Relaxed structures from a DFT study of O on As's site at the Ga core of the 90° Shockley partial in GaAs (F-43m)

They can include metastable forms and reference structures, such as a clean host or a free molecule. Learned potentials proposed many of the starting structures, and made any amorphous part.

The defect in the dipole's cell (As287Ga288O, charge +2, net moment 1 μB), relaxed in r2SCAN:
576
Lattice="19.6274 -19.6999 0.0151 21.968 19.6999 -0.0305 0 0 16.0337" pbc="T T T"
Ga 22.724 -15.968 0.011
As 15.684 -13.53 0.01
As 22.624 -13.518 0.008
Ga 18.003 -12.704 0.011
Ga 24.899 -12.651 0.006
As 10.986 -10.268 0.023
As 17.971 -10.245 0.008
As 24.88 -10.215 0.004
Ga 20.29 -9.425 0.006
As 20.325 -6.968 0.007
As 27.207 -6.981 -0.001
Ga 8.614 -6.215 0.039
Ga 29.512 -6.196 0.018
Ga 15.706 -6.138 0.002
Ga 22.643 -6.145 0.004
As 15.823 -3.68 0.001
As 22.763 -3.687 0.002
As 29.57 -3.739 0.012
Ga 18.184 -2.864 0.004
Ga 25.084 -2.861 -0.006
Ga 3.845 -2.839 0.036
As 3.581 -0.383 0.004
As 18.49 -0.418 0.01
As 35.454 2.824 0.003
As 21.126 2.871 -0.003
Ga 16.615 3.739 -0.003
Ga 23.462 3.704 -0.006
Ga 37.764 3.712 -0.013
As 30.602 6.095 0.03
As 16.697 6.176 0.003
As 23.575 6.159 -0.003
Ga 32.941 6.942 -0.001
Ga 18.995 6.987 -0.004
Ga 25.907 6.964 0.001
As 12.134 9.412 -0.015
As 19.025 9.436 0.001
As 25.945 9.427 -0.001
Ga 14.432 10.206 0.025
Ga 28.271 10.231 0.01
Ga 21.324 10.267 -0.007
As 21.297 12.726 -0.012
As 28.25 12.701 0.001
Ga 16.697 13.464 -0.01
Ga 23.601 13.552 -0.011
Ga 18.865 16.8 -0.023
As 8.554 -3.745 0.093
Ga 30.587 3.61 0.084
As 14.412 12.645 0.067
Ga 31.883 -3.015 0.215
Ga 13.807 0.594 0.233
As 32.444 -0.626 0.724
Ga 11.517 0.616 1.249
As 34.74 -0.619 1.738
As 12.227 -3.563 1.869
As 28.793 -0.476 1.948
Ga 24.316 0.426 1.933
As 10.947 2.944 1.878
Ga 6.474 3.754 1.942
Ga 8.701 7.019 1.94
As 22.028 19.286 1.95
As 16.994 -16.817 2.007
Ga 19.293 -15.98 2.012
As 19.174 -13.529 2.01
As 26.045 -13.505 1.985
Ga 14.473 -12.748 2.016
Ga 21.473 -12.699 2.009
As 14.469 -10.264 2.01
As 28.308 -10.253 1.987
As 21.44 -10.248 2.008
Ga 30.619 -9.505 1.999
Ga 9.823 -9.428 2.037
Ga 16.803 -9.431 2.014
Ga 23.741 -9.419 2.01
As 30.612 -7.079 2.007
As 16.841 -6.962 2.02
As 23.771 -6.971 2.007
As 9.846 -6.936 2.039
Ga 26.078 -6.168 2.001
Ga 12.183 -6.059 1.95
Ga 19.179 -6.148 2.012
As 5.016 -3.696 2.037
As 19.302 -3.688 2.017
As 26.17 -3.713 1.998
Ga 35.117 -3.039 2.006
Ga 21.641 -2.855 2.002
Ga 28.475 -2.932 2.012
Ga 14.671 -2.811 1.984
As 21.955 -0.407 1.985
Ga 17.436 0.42 2.037
Ga 39.316 0.434 1.953
As 4.225 2.877 2.003
As 17.691 2.87 2.004
As 24.628 2.872 1.987
Ga 34.16 3.566 2.008
Ga 20.004 3.698 2.003
Ga 27.004 3.663 1.997
Ga 13.198 3.825 1.957
As 27.084 6.132 2
As 34.105 6.066 1.996
As 13.263 6.24 1.997
As 20.117 6.152 2.002
Ga 29.434 6.927 2.041
Ga 15.571 6.986 2.007
Ga 22.428 6.982 2.002
As 15.584 9.421 2.024
As 22.468 9.44 2
As 29.463 9.416 2.016
Ga 17.875 10.242 2.006
Ga 24.783 10.258 2.001
As 17.844 12.69 2.005
As 24.761 12.721 1.996
Ga 20.129 13.528 1.994
Ga 27.077 13.54 2.007
As 20.029 15.983 1.979
Ga 22.31 16.825 1.974
Ga 32.898 -6.302 2.114
Ga 7.306 -2.804 2.075
As 15.114 -0.388 2.058
As 6.987 -0.345 2.053
Ga 4.611 0.432 2.074
As 31.711 2.768 2.137
As 32.864 -3.872 2.239
Ga 31.039 0.393 2.452
As 11.616 -0.35 3.623
Ga 11.14 -2.764 3.923
As 38.111 -0.427 3.901
Ga 27.644 0.402 3.902
Ga 35.716 0.413 3.873
Ga 9.869 3.823 3.907
As 9.844 6.245 3.94
As 20.441 -16.82 4.018
Ga 22.722 -15.976 4.019
As 15.68 -13.544 4.013
As 22.616 -13.532 4.013
Ga 18 -12.714 4.012
Ga 24.908 -12.718 4.005
As 10.987 -10.279 4.034
As 17.973 -10.256 4.012
As 24.868 -10.272 4.006
Ga 27.162 -9.472 3.996
Ga 13.307 -9.395 4.006
Ga 20.29 -9.432 4.011
As 20.328 -6.976 4.011
As 27.163 -7.04 4.004
As 13.326 -6.902 3.987
Ga 29.473 -6.333 4.011
Ga 15.683 -6.11 4.021
Ga 22.642 -6.146 4.008
Ga 8.662 -6.034 4.027
As 29.467 -3.919 4.001
As 36.253 -3.766 4.029
As 22.759 -3.692 4.004
As 15.77 -3.642 4.029
As 8.678 -3.518 4.022
Ga 3.784 -2.888 4.03
Ga 25.076 -2.874 3.998
Ga 18.155 -2.847 4.017
As 3.45 -0.434 4.025
As 25.34 -0.421 3.973
Ga 1.132 0.429 3.998
Ga 20.846 0.424 4.017
As 28.146 2.825 4.024
As 14.258 2.886 3.956
As 21.138 2.872 4.002
As 35.425 2.853 3.993
As 7.585 3.013 3.977
Ga 16.569 3.69 4.004
Ga 23.476 3.7 3.995
Ga 37.761 3.698 3.974
As 16.672 6.142 4.012
As 23.588 6.161 4
Ga 32.943 6.928 4.011
Ga 12.139 7.024 4
Ga 18.975 6.961 4.006
Ga 25.92 6.977 4.001
As 12.132 9.448 4.008
As 19.01 9.413 4.007
As 25.966 9.447 4.001
Ga 14.444 10.197 4.036
Ga 21.308 10.247 4.005
Ga 28.297 10.277 4.011
As 21.276 12.703 4
As 28.303 12.764 4.002
Ga 16.698 13.483 4.017
Ga 23.575 13.525 3.998
As 23.461 15.981 3.987
Ga 18.868 16.82 3.976
As 18.484 -0.403 4.068
Ga 13.973 0.431 4.053
Ga 30.571 3.602 4.133
As 30.597 6.088 4.073
As 14.431 12.625 4.077
Ga 31.677 -3.044 4.243
Ga 7.991 0.622 4.165
As 31.161 -0.641 4.771
Ga 10.374 0.633 5.462
As 28.854 -0.623 5.761
As 34.804 -0.48 5.927
Ga 39.26 0.422 5.928
As 10.924 2.969 5.918
As 16.963 -16.824 6.015
Ga 19.27 -15.989 6.018
As 19.161 -13.535 6.02
As 26.049 -13.505 6.02
Ga 14.512 -12.706 6.018
Ga 21.465 -12.712 6.019
As 21.432 -10.259 6.017
As 28.312 -10.251 6
As 14.488 -10.237 6.006
Ga 30.615 -9.478 6.029
Ga 9.815 -9.408 6.031
Ga 16.818 -9.423 6.015
Ga 23.735 -9.438 6.008
As 16.855 -6.962 6.009
As 23.758 -6.989 6.012
As 30.611 -7.05 6.038
As 9.826 -6.911 6.03
Ga 26.064 -6.2 6.011
Ga 12.171 -6.061 6.007
Ga 19.188 -6.146 6.012
As 26.131 -3.754 6.011
As 5.009 -3.707 6.017
As 19.311 -3.691 6.008
As 12.217 -3.568 5.999
Ga 28.432 -3.028 5.986
Ga 21.648 -2.858 6.008
Ga 35.096 -2.944 6.017
Ga 7.318 -2.84 6.016
As 21.963 -0.411 6.015
Ga 4.511 0.439 6.025
Ga 24.29 0.438 5.996
As 4.233 2.887 6.005
As 17.679 2.867 6.012
As 24.61 2.881 6.007
Ga 13.24 3.734 5.982
Ga 20.002 3.689 6.004
Ga 26.97 3.692 6.001
Ga 34.243 3.681 6.038
Ga 6.495 3.755 6.028
As 20.116 6.147 6.009
As 34.16 6.142 6.012
As 13.252 6.176 5.995
As 27.073 6.153 6.013
Ga 8.707 7.015 5.963
Ga 15.555 6.966 6.02
Ga 22.43 6.973 6.004
Ga 29.418 6.958 6.049
As 15.576 9.405 6.039
As 22.468 9.432 6.006
As 29.456 9.436 6.023
Ga 17.871 10.222 6.012
Ga 24.783 10.249 6.005
As 17.846 12.667 6.01
As 24.755 12.711 5.999
Ga 20.122 13.527 6.002
Ga 27.069 13.533 5.999
As 20.014 15.985 5.989
Ga 22.292 16.823 5.989
As 21.985 19.282 5.963
Ga 32.909 -6.288 6.092
Ga 14.632 -2.78 6.051
As 6.826 -0.405 6.092
Ga 17.294 0.426 6.066
As 32.881 -3.855 6.171
As 14.882 -0.326 6.186
As 31.914 2.818 6.151
Ga 32.569 0.438 6.456
As 10.153 -0.414 7.703
Ga 10.824 -2.807 7.92
As 25.496 -0.419 7.937
Ga 27.894 0.416 7.896
Ga 35.954 0.388 7.889
Ga 9.856 3.801 7.949
As 20.434 -16.822 8.018
Ga 22.716 -15.983 8.022
As 15.684 -13.532 8.027
As 22.623 -13.53 8.019
Ga 18.003 -12.706 8.028
Ga 24.904 -12.674 8.012
As 10.985 -10.264 8.034
As 17.971 -10.246 8.024
As 24.881 -10.231 8.012
Ga 13.316 -9.422 8.014
Ga 20.289 -9.425 8.02
Ga 27.185 -9.432 8.006
As 20.325 -6.968 8.021
As 27.207 -6.986 8.016
As 13.356 -6.945 7.988
Ga 29.512 -6.199 8.035
Ga 8.592 -6.133 8.034
Ga 15.705 -6.138 8.015
Ga 22.643 -6.144 8.015
As 36.244 -3.792 8.007
As 8.506 -3.669 8.043
As 15.825 -3.68 8.006
As 22.762 -3.685 8.015
As 29.571 -3.742 8.029
Ga 3.812 -2.872 8.021
Ga 18.186 -2.862 8.015
Ga 25.083 -2.86 8.008
As 18.496 -0.417 8.02
As 38.26 -0.434 7.977
Ga 1.132 0.424 8.02
Ga 20.829 0.425 8.002
As 35.455 2.821 8.022
As 7.618 2.894 8.02
As 21.128 2.872 8.013
As 28.182 2.854 7.982
As 14.349 3.001 8.016
Ga 23.463 3.705 8.01
Ga 37.764 3.71 8.006
Ga 16.635 3.756 8.019
As 30.602 6.096 8.046
As 9.836 6.225 7.965
As 16.706 6.188 8.024
As 23.576 6.16 8.014
Ga 32.94 6.944 8.014
Ga 12.138 6.993 7.997
Ga 19.002 6.993 8.015
Ga 25.907 6.967 8.018
As 12.136 9.419 8.005
As 19.024 9.438 8.02
As 25.946 9.43 8.015
Ga 14.435 10.211 8.044
Ga 28.272 10.243 8.026
Ga 21.322 10.263 8.011
As 21.287 12.719 8.007
As 28.249 12.711 8.01
Ga 16.699 13.466 8.009
Ga 23.588 13.54 8.003
As 23.481 15.997 7.993
Ga 18.866 16.801 8
As 3.488 -0.416 8.066
Ga 30.587 3.61 8.101
As 14.413 12.648 8.086
Ga 31.884 -3.017 8.232
Ga 7.896 0.431 8.158
Ga 13.871 0.622 8.286
As 32.445 -0.627 8.741
Ga 11.626 0.637 9.322
As 34.739 -0.62 9.759
As 12.253 -3.576 9.87
Ga 24.316 0.427 9.948
As 10.961 2.949 9.917
As 16.996 -16.816 10.029
Ga 19.296 -15.981 10.031
As 19.175 -13.529 10.027
As 26.039 -13.493 10.005
Ga 14.474 -12.747 10.032
Ga 21.475 -12.701 10.022
As 14.47 -10.264 10.024
As 28.308 -10.251 10.008
As 21.44 -10.248 10.02
Ga 30.618 -9.504 10.02
Ga 9.821 -9.419 10.043
Ga 16.804 -9.431 10.029
Ga 23.74 -9.418 10.015
As 30.612 -7.078 10.025
As 16.841 -6.962 10.033
As 23.77 -6.969 10.018
As 9.845 -6.924 10.016
Ga 26.077 -6.167 10.015
Ga 12.191 -6.062 9.964
Ga 19.179 -6.147 10.027
As 5.021 -3.689 10.033
As 19.302 -3.687 10.031
As 26.168 -3.712 10.013
Ga 35.117 -3.039 10.027
Ga 21.64 -2.854 10.017
Ga 28.474 -2.932 10.028
Ga 14.693 -2.81 9.994
As 28.791 -0.476 9.963
As 21.955 -0.406 9.999
Ga 39.326 0.435 9.999
As 4.223 2.875 10.007
As 17.702 2.871 10.024
As 24.628 2.873 10.004
Ga 34.16 3.567 10.024
Ga 20.01 3.7 10.022
Ga 27.004 3.664 10.014
Ga 6.463 3.771 9.989
Ga 13.205 3.837 9.989
As 27.085 6.134 10.017
As 34.105 6.067 10.01
As 13.269 6.25 10.02
As 20.122 6.154 10.02
Ga 8.697 7.021 9.969
Ga 15.576 6.993 10.028
Ga 22.431 6.984 10.019
As 15.587 9.426 10.043
As 22.471 9.443 10.018
As 29.464 9.419 10.029
Ga 17.878 10.246 10.026
Ga 24.785 10.262 10.017
As 17.846 12.694 10.025
As 24.763 12.725 10.011
Ga 20.132 13.531 10.014
Ga 27.077 13.548 10.012
As 20.032 15.986 10.004
Ga 22.313 16.829 10.002
As 22.042 19.29 10.024
Ga 32.898 -6.302 10.133
Ga 7.31 -2.786 10.065
As 15.165 -0.395 10.092
Ga 4.64 0.429 10.067
Ga 17.467 0.417 10.058
Ga 29.435 6.929 10.057
As 31.712 2.767 10.154
As 32.864 -3.871 10.258
As 6.998 -0.341 10.32
Ga 31.038 0.393 10.467
As 11.651 -0.332 11.659
Ga 11.235 -2.742 11.93
As 38.105 -0.427 11.929
Ga 27.642 0.402 11.918
Ga 35.712 0.416 11.893
Ga 9.824 3.781 11.945
As 20.451 -16.816 12.038
Ga 22.729 -15.97 12.028
As 15.681 -13.541 12.031
As 22.618 -13.525 12.026
Ga 18.002 -12.713 12.029
Ga 24.899 -12.684 12.012
As 10.987 -10.278 12.04
As 17.973 -10.254 12.029
As 24.863 -10.248 12.018
Ga 27.162 -9.463 12.013
Ga 13.309 -9.399 12.022
Ga 20.291 -9.432 12.026
As 20.328 -6.975 12.026
As 27.162 -7.034 12.021
As 13.33 -6.907 12.001
Ga 29.473 -6.329 12.027
Ga 8.687 -6.083 12.027
Ga 15.688 -6.112 12.037
Ga 22.642 -6.147 12.022
As 29.466 -3.916 12.017
As 36.253 -3.767 12.049
As 22.757 -3.692 12.019
As 15.779 -3.646 12.045
As 8.748 -3.541 11.975
Ga 25.074 -2.873 12.014
Ga 3.823 -2.84 12.015
Ga 18.162 -2.848 12.035
As 25.338 -0.42 11.99
Ga 20.857 0.424 12.039
As 28.146 2.824 12.041
As 14.267 2.876 11.974
As 21.143 2.873 12.021
As 35.426 2.857 12.011
As 7.527 2.996 12.019
Ga 16.569 3.689 12.02
Ga 23.478 3.701 12.013
Ga 37.763 3.701 11.993
As 16.676 6.142 12.03
As 9.834 6.217 11.959
As 23.59 6.163 12.018
Ga 32.943 6.928 12.024
Ga 12.125 7.013 12.02
Ga 18.979 6.966 12.023
Ga 25.922 6.978 12.019
As 12.128 9.44 12.027
As 19.017 9.419 12.024
As 25.969 9.451 12.017
Ga 21.316 10.257 12.022
Ga 28.3 10.274 12.027
As 21.291 12.716 12.018
As 28.311 12.767 12.009
Ga 16.698 13.482 12.036
Ga 23.592 13.546 12.011
As 23.497 16.006 12.009
Ga 18.869 16.82 11.998
As 3.584 -0.382 12.109
As 18.503 -0.404 12.093
Ga 1.214 0.439 12.054
Ga 13.985 0.414 12.068
Ga 30.57 3.602 12.149
As 30.597 6.088 12.089
Ga 14.44 10.193 12.055
As 14.43 12.622 12.096
Ga 31.675 -3.042 12.26
Ga 7.851 0.603 12.581
As 31.157 -0.639 12.787
Ga 10.206 0.575 13.392
As 28.852 -0.622 13.778
As 34.794 -0.48 13.94
Ga 39.27 0.429 13.943
As 10.908 2.896 13.92
As 16.971 -16.819 14.032
Ga 19.28 -15.984 14.035
As 19.164 -13.532 14.038
As 26.042 -13.424 14.035
Ga 14.512 -12.704 14.036
Ga 21.468 -12.708 14.034
As 21.432 -10.255 14.034
As 14.488 -10.235 14.025
As 28.317 -10.238 14.016
Ga 30.618 -9.471 14.045
Ga 9.823 -9.428 14.046
Ga 16.819 -9.422 14.032
Ga 23.732 -9.43 14.027
As 16.856 -6.961 14.029
As 23.757 -6.983 14.03
As 9.84 -6.933 14.045
Ga 26.063 -6.196 14.028
Ga 12.183 -6.071 14.025
Ga 19.19 -6.147 14.031
As 26.129 -3.752 14.028
As 19.312 -3.692 14.029
As 5.048 -3.643 14.032
As 12.239 -3.576 14.02
Ga 7.459 -3.289 14.018
Ga 28.43 -3.026 14.002
Ga 21.649 -2.86 14.027
Ga 35.092 -2.943 14.034
As 21.966 -0.413 14.039
Ga 24.292 0.437 14.016
As 4.247 2.938 14.026
As 17.681 2.867 14.028
As 24.611 2.88 14.026
Ga 13.205 3.707 13.984
Ga 20.004 3.692 14.022
Ga 26.971 3.69 14.018
Ga 6.479 3.865 14.013
As 34.159 6.146 14.027
As 13.242 6.155 14.008
As 20.12 6.152 14.026
As 27.074 6.151 14.03
Ga 8.716 7.031 13.973
Ga 15.545 6.955 14.033
Ga 22.435 6.982 14.021
As 22.479 9.445 14.023
As 29.459 9.433 14.039
Ga 17.87 10.22 14.028
Ga 24.798 10.264 14.021
As 17.85 12.667 14.027
As 24.777 12.738 14.016
Ga 20.128 13.531 14.018
Ga 27.102 13.545 14.015
As 20.028 15.99 14.006
Ga 22.309 16.834 14.005
As 22.005 19.291 13.978
As 30.613 -7.045 14.054
Ga 32.909 -6.286 14.108
Ga 14.65 -2.784 14.071
Ga 17.302 0.426 14.085
Ga 4.771 0.524 14.083
Ga 34.242 3.684 14.054
Ga 29.419 6.954 14.065
As 15.574 9.398 14.055
As 32.879 -3.853 14.188
As 14.895 -0.333 14.2
O 6.654 0.157 14.153
As 31.913 2.82 14.167
Ga 32.562 0.44 14.473
As 10.034 -0.441 15.636
Ga 7.701 0.438 15.818
Ga 10.838 -2.798 15.925
Ga 27.895 0.415 15.914
Ga 35.946 0.39 15.897
Ga 9.848 3.779 15.923
As 20.446 -16.815 16.038
Ga 13.316 -9.423 16.034
Ga 27.187 -9.426 16.022
As 13.356 -6.944 16.012
As 36.243 -3.794 16.02
As 25.498 -0.419 15.956
As 38.248 -0.436 15.977
Ga 1.185 0.436 16.008
Ga 20.826 0.424 16.023
As 7.589 2.914 15.969
As 28.183 2.853 15.999
As 14.324 2.975 16.019
As 9.831 6.21 15.972
Ga 12.131 6.983 16.006
As 23.511 16.014 16.004
